Relaxed surfaces of MnFe2Co3 (P4/mmm)

Miller indices refer to the conventional cell with roughly a = 2.9 Å, c = 8.6 Å. A slab's termination, or an adsorbate's site, needn't be the most stable one. Unless it was free, the lattice is the bulk crystal's, which may come from another functional.

A (110) slab with N added as an adsorbate (Co30Fe20Mn10N, net moment 144.6 μB), relaxed in r2SCAN with the first 36 atoms held:
61
Lattice="8.0369 0 0 0 8.5562 0 0 0 22.3169" pbc="T T F"
Mn 0 0 5.843
Mn 4.018 0 5.843
Co 2.009 1.528 5.893
Co 6.028 1.528 5.893
Co 2.009 7.028 5.893
Co 6.028 7.028 5.893
Fe 0 2.889 5.951
Fe 4.018 2.889 5.951
Co 2.009 4.278 5.966
Co 6.028 4.278 5.966
Fe 0 5.667 5.951
Fe 4.018 5.667 5.951
Mn 2.009 0 7.862
Mn 6.028 0 7.862
Co 0 1.492 7.894
Co 4.018 1.492 7.894
Fe 2.009 2.846 7.9
Fe 6.028 2.846 7.9
Co 0 4.278 7.92
Co 4.018 4.278 7.92
Fe 2.009 5.71 7.9
Fe 6.028 5.71 7.9
Co 0 7.064 7.894
Co 4.018 7.064 7.894
Mn 0 0 9.908
Mn 4.018 0 9.908
Co 2.009 1.485 9.908
Co 6.028 1.485 9.908
Fe 0 2.843 9.908
Fe 4.018 2.843 9.908
Co 2.009 4.278 9.908
Co 6.028 4.278 9.908
Fe 0 5.713 9.908
Fe 4.018 5.713 9.908
Co 2.009 7.072 9.908
Co 6.028 7.072 9.908
Co 0.001 1.497 11.941
Co 4.018 1.497 11.942
Fe 6.028 2.837 11.924
Fe 2.01 2.869 11.88
Co 4.028 4.278 11.891
Co 8.028 4.278 11.891
Fe 2.01 5.687 11.88
Fe 6.028 5.719 11.924
Co 0.001 7.059 11.941
Co 4.018 7.059 11.942
Mn 2.009 0 11.967
Mn 6.028 0 11.973
Co 2.009 4.278 13.808
Co 6.028 4.278 13.838
Co 2.01 1.726 13.912
Fe 4.041 2.92 13.882
Fe 8.016 2.92 13.882
Fe 4.041 5.636 13.882
Fe 8.016 5.636 13.882
Co 2.01 6.83 13.912
Mn 0.042 0 14.006
Mn 3.978 0 14.006
Co 6.029 1.497 13.954
Co 6.029 7.06 13.954
N 2.009 0 14.32

A (110) slab with O added as an adsorbate (Co30Fe20Mn10O, net moment 145.3 μB), relaxed in r2SCAN with the first 36 atoms held:
61
Lattice="8.0369 0 0 0 8.5562 0 0 0 22.3169" pbc="T T F"
Mn 0 0 5.843
Mn 4.018 0 5.843
Co 2.009 1.528 5.893
Co 6.028 1.528 5.893
Co 2.009 7.028 5.893
Co 6.028 7.028 5.893
Fe 0 2.889 5.951
Fe 4.018 2.889 5.951
Co 2.009 4.278 5.966
Co 6.028 4.278 5.966
Fe 0 5.667 5.951
Fe 4.018 5.667 5.951
Mn 2.009 0 7.862
Mn 6.028 0 7.862
Co 0 1.492 7.894
Co 4.018 1.492 7.894
Fe 2.009 2.846 7.9
Fe 6.028 2.846 7.9
Co 0 4.278 7.92
Co 4.018 4.278 7.92
Fe 2.009 5.71 7.9
Fe 6.028 5.71 7.9
Co 0 7.064 7.894
Co 4.018 7.064 7.894
Mn 0 0 9.908
Mn 4.018 0 9.908
Co 2.009 1.485 9.908
Co 6.028 1.485 9.908
Fe 0 2.843 9.908
Fe 4.018 2.843 9.908
Co 2.009 4.278 9.908
Co 6.028 4.278 9.908
Fe 0 5.713 9.908
Fe 4.018 5.713 9.908
Co 2.009 7.072 9.908
Co 6.028 7.072 9.908
Co 0 1.498 11.912
Co 4.018 1.493 11.947
Fe 2.001 2.84 11.925
Fe 6.036 2.84 11.925
Co 0 4.287 11.887
Co 4.018 4.27 11.904
Fe 2.013 5.709 11.908
Fe 6.024 5.709 11.908
Co 0 7.06 11.918
Co 4.018 7.069 11.925
Mn 2.004 0.004 11.961
Mn 6.033 0.004 11.961
Co 2.027 4.289 13.827
Co 6.01 4.289 13.827
Fe 4.018 2.879 13.868
Fe 0 2.982 13.908
Fe 0 5.671 13.86
Fe 4.018 5.679 13.869
Co 2.018 7.011 13.907
Co 6.019 7.011 13.907
Mn 4.018 0.005 13.977
Co 1.938 1.514 13.983
Co 6.099 1.514 13.983
Mn 0 8.457 13.98
O 0 1.471 14.996

A (110) slab with O added as an adsorbate (Co30Fe20Mn10O, net moment 145.7 μB), relaxed in r2SCAN with the first 36 atoms held:
61
Lattice="8.0369 0 0 0 8.5562 0 0 0 22.3169" pbc="T T F"
Mn 0 0 5.843
Mn 4.018 0 5.843
Co 2.009 1.528 5.893
Co 6.028 1.528 5.893
Co 2.009 7.028 5.893
Co 6.028 7.028 5.893
Fe 0 2.889 5.951
Fe 4.018 2.889 5.951
Co 2.009 4.278 5.966
Co 6.028 4.278 5.966
Fe 0 5.667 5.951
Fe 4.018 5.667 5.951
Mn 2.009 0 7.862
Mn 6.028 0 7.862
Co 0 1.492 7.894
Co 4.018 1.492 7.894
Fe 2.009 2.846 7.9
Fe 6.028 2.846 7.9
Co 0 4.278 7.92
Co 4.018 4.278 7.92
Fe 2.009 5.71 7.9
Fe 6.028 5.71 7.9
Co 0 7.064 7.894
Co 4.018 7.064 7.894
Mn 0 0 9.908
Mn 4.018 0 9.908
Co 2.009 1.485 9.908
Co 6.028 1.485 9.908
Fe 0 2.843 9.908
Fe 4.018 2.843 9.908
Co 2.009 4.278 9.908
Co 6.028 4.278 9.908
Fe 0 5.713 9.908
Fe 4.018 5.713 9.908
Co 2.009 7.072 9.908
Co 6.028 7.072 9.908
Mn 2.009 0 11.905
Co 0.005 1.486 11.94
Co 4.014 1.485 11.941
Fe 6.028 2.839 11.917
Fe 2.009 2.857 11.903
Co 4.024 4.278 11.889
Co 8.031 4.278 11.888
Fe 2.009 5.699 11.903
Fe 6.028 5.718 11.917
Co 0.005 7.07 11.94
Co 4.014 7.071 11.941
Mn 6.029 0 11.981
Co 2.008 4.278 13.804
Co 6.027 4.278 13.84
Co 6.029 1.525 13.937
Co 2.009 1.624 13.943
Fe 4.032 2.9 13.859
Fe 8.023 2.899 13.859
Fe 4.032 5.657 13.859
Fe 8.023 5.657 13.859
Co 2.009 6.932 13.943
Co 6.029 7.031 13.937
Mn 0.016 0 14.078
Mn 4.006 0 14.078
O 2.01 0 14.854
